Relaxed structures from a DFT study of cyclo[CH2CH2CH2CH2CHCH] adsorbed on Si-terminated C54-TiSi2(111)

They can include metastable forms and reference structures, such as a clean host or a free molecule. Learned potentials proposed many of the starting structures, and made any amorphous part.

A slab (C6H10Si48Ti24), relaxed in rev-vdW-DF2 with the first 30 atoms held:
88
Lattice="11.8869 0 0 -3.2621 11.4608 0 0 0 25" pbc="T T F"
Si 0.07 2.651 6
Si 6.014 2.651 6
Si 2.945 6.471 6
Si 8.889 6.471 6
Si -0.123 10.292 6
Si 5.82 10.292 6
Si 3.042 1.896 6.934
Si 8.986 1.896 6.934
Si -0.026 5.716 6.934
Si 5.917 5.716 6.934
Si 2.849 9.536 6.934
Si 8.792 9.536 6.934
Ti 5.072 0.384 7.256
Ti 11.016 0.384 7.256
Ti 2.004 4.204 7.256
Ti 7.947 4.204 7.256
Ti -1.065 8.024 7.256
Ti 4.879 8.024 7.256
Ti -0.968 3.448 8.19
Ti 4.975 3.448 8.19
Ti 1.907 7.269 8.19
Ti 7.85 7.269 8.19
Ti -1.162 11.089 8.19
Ti 4.782 11.089 8.19
Si 1.062 1.936 8.512
Si 7.005 1.936 8.512
Si 3.937 5.757 8.512
Si 9.88 5.757 8.512
Si 0.868 9.577 8.512
Si 6.812 9.577 8.512
Si 6.857 5.044 9.437
Si 3.987 1.205 9.452
Si 9.953 1.208 9.464
Si 0.918 5.019 9.475
Si -2.135 8.844 9.459
Si 3.793 8.853 9.452
Si 8.843 3.445 9.746
Si 2.93 3.457 9.726
Si -0.147 7.27 9.734
Si 5.788 7.284 9.723
Si 2.714 11.099 9.719
Si 8.683 11.09 9.734
Si -0.019 2.684 10.491
Si 2.818 6.525 10.543
Si 8.748 6.49 10.532
Si 5.708 10.329 10.541
Si 5.899 2.738 10.588
Si -0.25 10.345 10.552
Ti 7.936 1.179 11.075
Ti 4.86 5.03 11.097
Ti 1.794 8.824 11.124
Ti 7.749 8.822 11.121
Ti 2.01 1.197 11.156
Ti -1.108 4.948 11.195
Ti 4.943 0.429 11.906
Ti 10.878 0.448 11.887
Ti 1.908 4.26 11.898
Ti 7.766 4.306 11.887
Ti -1.192 8.091 11.895
Ti 4.723 8.093 11.893
Si 3.636 10.379 12.224
Si 3.956 2.786 12.264
Si 0.742 6.55 12.254
Si 6.671 6.595 12.252
Si -2.315 10.396 12.255
Si 9.565 2.603 12.66
Si 0.08 2.716 12.819
Si 6.321 2.325 12.942
Si 3.091 6.424 12.904
Si 9.021 6.48 12.879
Si 0.024 10.245 12.919
Si 5.968 10.255 12.904
H 7.425 4.448 13.955
C 7.309 3.363 14.263
C 8.731 2.788 14.438
H 8.641 1.737 14.784
H 9.71 4.61 15.09
H 5.553 3.948 15.418
C 9.516 3.592 15.479
H 10.504 3.128 15.641
C 6.537 3.482 15.591
H 6.35 2.466 15.986
H 7.448 5.332 16.244
C 7.354 4.291 16.606
C 8.749 3.694 16.805
H 8.654 2.685 17.247
H 9.324 4.301 17.522
H 6.813 4.338 17.564

A slab (C6H10Si48Ti24), relaxed in rev-vdW-DF2 with the first 30 atoms held:
88
Lattice="11.8869 0 0 -3.2621 11.4608 0 0 0 25" pbc="T T F"
Si 0.07 2.651 6
Si 6.014 2.651 6
Si 2.945 6.471 6
Si 8.889 6.471 6
Si -0.123 10.292 6
Si 5.82 10.292 6
Si 3.042 1.896 6.934
Si 8.986 1.896 6.934
Si -0.026 5.716 6.934
Si 5.917 5.716 6.934
Si 2.849 9.536 6.934
Si 8.792 9.536 6.934
Ti 5.072 0.384 7.256
Ti 11.016 0.384 7.256
Ti 2.004 4.204 7.256
Ti 7.947 4.204 7.256
Ti -1.065 8.024 7.256
Ti 4.879 8.024 7.256
Ti -0.968 3.448 8.19
Ti 4.975 3.448 8.19
Ti 1.907 7.269 8.19
Ti 7.85 7.269 8.19
Ti -1.162 11.089 8.19
Ti 4.782 11.089 8.19
Si 1.062 1.936 8.512
Si 7.005 1.936 8.512
Si 3.937 5.757 8.512
Si 9.88 5.757 8.512
Si 0.868 9.577 8.512
Si 6.812 9.577 8.512
Si 0.906 5.036 9.437
Si 4.011 1.209 9.462
Si 9.932 1.205 9.45
Si 6.869 5.021 9.47
Si -2.147 8.849 9.453
Si 3.805 8.844 9.461
Si 8.88 3.462 9.73
Si -0.15 7.283 9.733
Si 5.796 7.264 9.732
Si 2.735 11.095 9.744
Si 8.66 11.088 9.709
Si 2.898 3.443 9.757
Si 5.931 2.689 10.495
Si 2.798 6.476 10.522
Si 8.774 6.527 10.546
Si -0.236 10.328 10.542
Si 5.689 10.342 10.544
Si -0.05 2.731 10.612
Ti 1.986 1.169 11.053
Ti -1.074 5.023 11.104
Ti 1.802 8.814 11.132
Ti 7.734 8.824 11.12
Ti 7.959 1.202 11.165
Ti 4.861 4.966 11.165
Ti 10.861 0.412 11.868
Ti 4.918 0.461 11.905
Ti 1.823 4.295 11.915
Ti 7.861 4.252 11.904
Ti -1.223 8.1 11.897
Ti 4.762 8.099 11.888
Si -2.319 10.396 12.229
Si 9.963 2.781 12.3
Si 6.69 6.547 12.256
Si 0.711 6.582 12.284
Si 3.612 10.397 12.255
Si 3.61 2.644 12.569
Si 6.019 2.718 12.825
Si 9.033 6.427 12.91
Si 3.054 6.529 12.859
Si 0.016 10.252 12.906
Si 5.946 10.255 12.915
Si 0.408 2.214 13.018
H 2.217 4.317 13.993
C 2.667 3.293 14.194
C 1.48 2.412 14.62
H 1.837 1.393 14.872
H 4.427 4.278 15.03
C 3.631 3.586 15.357
H 0.276 3.971 15.524
H 4.126 2.642 15.649
C 0.746 3.015 15.824
H -0.073 2.347 16.139
H 2.482 5.168 16.283
C 2.875 4.17 16.558
C 1.714 3.27 16.986
H 2.114 2.303 17.343
H 3.573 4.326 17.396
H 1.173 3.722 17.832

A slab (C6H10Si48Ti24), relaxed in rev-vdW-DF2 with the first 30 atoms held:
88
Lattice="11.8869 0 0 -3.2621 11.4608 0 0 0 25" pbc="T T F"
Si 0.07 2.651 6
Si 6.014 2.651 6
Si 2.945 6.471 6
Si 8.889 6.471 6
Si -0.123 10.292 6
Si 5.82 10.292 6
Si 3.042 1.896 6.934
Si 8.986 1.896 6.934
Si -0.026 5.716 6.934
Si 5.917 5.716 6.934
Si 2.849 9.536 6.934
Si 8.792 9.536 6.934
Ti 5.072 0.384 7.256
Ti 11.016 0.384 7.256
Ti 2.004 4.204 7.256
Ti 7.947 4.204 7.256
Ti -1.065 8.024 7.256
Ti 4.879 8.024 7.256
Ti -0.968 3.448 8.19
Ti 4.975 3.448 8.19
Ti 1.907 7.269 8.19
Ti 7.85 7.269 8.19
Ti -1.162 11.089 8.19
Ti 4.782 11.089 8.19
Si 1.062 1.936 8.512
Si 7.005 1.936 8.512
Si 3.937 5.757 8.512
Si 9.88 5.757 8.512
Si 0.868 9.577 8.512
Si 6.812 9.577 8.512
Si 0.914 5.044 9.435
Si 4.009 1.209 9.465
Si 9.931 1.206 9.452
Si 6.862 5.017 9.475
Si 3.809 8.845 9.459
Si -2.152 8.853 9.45
Si 2.901 3.445 9.748
Si 8.875 3.456 9.727
Si -0.156 7.284 9.72
Si 5.796 7.269 9.733
Si 2.74 11.092 9.737
Si 8.658 11.099 9.719
Si 5.925 2.682 10.493
Si 2.807 6.49 10.533
Si 8.759 6.525 10.543
Si -0.237 10.329 10.537
Si -0.043 2.74 10.595
Si 5.693 10.345 10.552
Ti 1.995 1.18 11.078
Ti -1.088 5.032 11.089
Ti 1.807 8.821 11.12
Ti 7.736 8.824 11.123
Ti 7.955 1.198 11.159
Ti 4.837 4.948 11.193
Ti 4.931 0.449 11.892
Ti 10.888 0.426 11.907
Ti 1.816 4.306 11.887
Ti 7.855 4.258 11.899
Ti -1.222 8.089 11.891
Ti 4.752 8.089 11.895
Si 0.729 6.595 12.239
Si -2.304 10.376 12.219
Si 9.913 2.786 12.268
Si 6.688 6.549 12.25
Si 3.628 10.396 12.255
Si 3.612 2.608 12.67
Si 6.016 2.724 12.821
Si 0.407 2.298 12.95
Si 9.037 6.42 12.903
Si 3.085 6.47 12.881
Si 0.033 10.234 12.894
Si 5.967 10.245 12.92
H 1.397 4.493 13.89
C 1.348 3.421 14.252
C 2.793 2.922 14.448
H 2.378 0.82 14.787
H 3.378 3.734 14.923
C 2.832 1.668 15.333
H -0.506 3.819 15.334
H 3.881 1.385 15.523
C 0.54 3.553 15.562
H 0.104 1.453 15.847
H 0.962 4.392 16.147
C 0.617 2.27 16.389
C 2.071 1.87 16.648
H 2.112 0.945 17.245
H 2.567 2.658 17.244
H 0.076 2.408 17.339

A slab (C6H10Si48Ti24), relaxed in rev-vdW-DF2 with the first 30 atoms held:
88
Lattice="11.8869 0 0 -3.2621 11.4608 0 0 0 25" pbc="T T F"
Si 0.07 2.651 6
Si 6.014 2.651 6
Si 2.945 6.471 6
Si 8.889 6.471 6
Si -0.123 10.292 6
Si 5.82 10.292 6
Si 3.042 1.896 6.934
Si 8.986 1.896 6.934
Si -0.026 5.716 6.934
Si 5.917 5.716 6.934
Si 2.849 9.536 6.934
Si 8.792 9.536 6.934
Ti 5.072 0.384 7.256
Ti 11.016 0.384 7.256
Ti 2.004 4.204 7.256
Ti 7.947 4.204 7.256
Ti -1.065 8.024 7.256
Ti 4.879 8.024 7.256
Ti -0.968 3.448 8.19
Ti 4.975 3.448 8.19
Ti 1.907 7.269 8.19
Ti 7.85 7.269 8.19
Ti -1.162 11.089 8.19
Ti 4.782 11.089 8.19
Si 1.062 1.936 8.512
Si 7.005 1.936 8.512
Si 3.937 5.757 8.512
Si 9.88 5.757 8.512
Si 0.868 9.577 8.512
Si 6.812 9.577 8.512
Si 6.897 5.025 9.44
Si 3.988 1.202 9.451
Si 9.944 1.209 9.452
Si 0.947 5.026 9.458
Si 3.783 8.845 9.451
Si -2.148 8.853 9.456
Si 2.911 3.444 9.722
Si 8.869 3.45 9.727
Si 5.782 7.239 9.72
Si -0.152 7.274 9.713
Si 2.73 11.101 9.733
Si 8.672 11.09 9.734
Si -0.051 2.712 10.526
Si 5.912 2.666 10.536
Si 8.781 6.518 10.53
Si -0.256 10.342 10.53
Si 5.709 10.352 10.527
Si 2.808 6.536 10.803
Ti 1.984 1.184 11.122
Ti 7.945 1.183 11.127
Ti 4.881 4.932 11.05
Ti -1.072 5.008 11.102
Ti 7.731 8.803 11.124
Ti 1.778 8.85 11.112
Ti 4.784 8.199 11.836
Ti 4.919 0.45 11.897
Ti 10.868 0.452 11.888
Ti 1.859 4.242 11.932
Ti 7.794 4.276 11.883
Ti -1.198 8.071 11.88
Si 3.822 2.736 12.231
Si 9.754 2.769 12.252
Si 6.588 6.527 12.32
Si -2.345 10.376 12.264
Si 3.592 10.406 12.27
Si 0.802 6.546 12.352
Si 0.203 2.544 12.871
Si 6.157 2.593 12.899
Si 8.977 6.449 12.88
Si -0.006 10.246 12.885
Si 5.938 10.309 12.898
Si 3.937 6.249 13.033
H 1.629 4.575 13.882
C 1.463 5.697 14.027
H 2.379 8.348 14.508
C 2.801 6.226 14.574
H -0.603 5.385 14.66
H -0.133 7.809 15.02
C 0.356 5.705 15.103
H 3.207 5.487 15.296
C 2.649 7.587 15.263
H 3.616 7.902 15.691
C 0.224 7.074 15.768
H 0.618 4.951 15.872
C 1.562 7.546 16.344
H -0.545 7.031 16.556
H 1.452 8.545 16.795
H 1.873 6.862 17.155

A slab (C6H10Si48Ti24), relaxed in rev-vdW-DF2 with the first 30 atoms held:
88
Lattice="11.8869 0 0 -3.2621 11.4608 0 0 0 25" pbc="T T F"
Si 0.07 2.651 6
Si 6.014 2.651 6
Si 2.945 6.471 6
Si 8.889 6.471 6
Si -0.123 10.292 6
Si 5.82 10.292 6
Si 3.042 1.896 6.934
Si 8.986 1.896 6.934
Si -0.026 5.716 6.934
Si 5.917 5.716 6.934
Si 2.849 9.536 6.934
Si 8.792 9.536 6.934
Ti 5.072 0.384 7.256
Ti 11.016 0.384 7.256
Ti 2.004 4.204 7.256
Ti 7.947 4.204 7.256
Ti -1.065 8.024 7.256
Ti 4.879 8.024 7.256
Ti -0.968 3.448 8.19
Ti 4.975 3.448 8.19
Ti 1.907 7.269 8.19
Ti 7.85 7.269 8.19
Ti -1.162 11.089 8.19
Ti 4.782 11.089 8.19
Si 1.062 1.936 8.512
Si 7.005 1.936 8.512
Si 3.937 5.757 8.512
Si 9.88 5.757 8.512
Si 0.868 9.577 8.512
Si 6.812 9.577 8.512
Si 3.998 1.211 9.459
Si 9.938 1.212 9.457
Si 0.93 5.031 9.459
Si 6.874 5.031 9.459
Si 3.803 8.85 9.455
Si -2.139 8.852 9.46
Si 2.922 3.453 9.735
Si 8.865 3.455 9.738
Si -0.147 7.272 9.736
Si 5.794 7.27 9.732
Si 2.727 11.094 9.734
Si 8.668 11.093 9.731
Si -0.049 2.703 10.534
Si 5.898 2.702 10.542
Si 2.827 6.522 10.543
Si 8.768 6.526 10.542
Si -0.239 10.345 10.543
Si 5.687 10.345 10.529
Ti 1.994 1.186 11.13
Ti 7.937 1.182 11.128
Ti -1.074 5.005 11.13
Ti 4.869 5.002 11.128
Ti 1.802 8.826 11.128
Ti 7.735 8.829 11.133
Ti 4.93 0.444 11.902
Ti 10.864 0.444 11.9
Ti 1.864 4.274 11.899
Ti 7.799 4.27 11.902
Ti -1.208 8.088 11.901
Ti 4.736 8.091 11.891
Si -2.319 10.392 12.237
Si 3.811 2.749 12.262
Si 9.746 2.75 12.271
Si 0.745 6.573 12.265
Si 6.686 6.573 12.262
Si 3.632 10.39 12.271
Si 0.194 2.621 12.888
Si 6.146 2.603 12.903
Si 3.084 6.433 12.903
Si 9.026 6.421 12.901
Si 0.011 10.243 12.906
Si 5.956 10.233 12.909
H 11.574 0.119 14.813
H 8.377 8.888 14.849
H 9.457 1.075 15.474
H 5.866 8.37 15.528
C 6.471 9.26 15.731
H 4.769 10.51 15.787
C 11.37 0.126 15.902
C 7.952 9.074 15.857
C 5.861 10.456 15.854
C 9.862 0.275 16.12
H 0.019 0.998 16.31
H 8.161 8.153 16.427
H -2.158 10.214 16.369
C 8.638 10.284 16.502
H 9.65 0.6 17.157
H 8.446 10.276 17.589
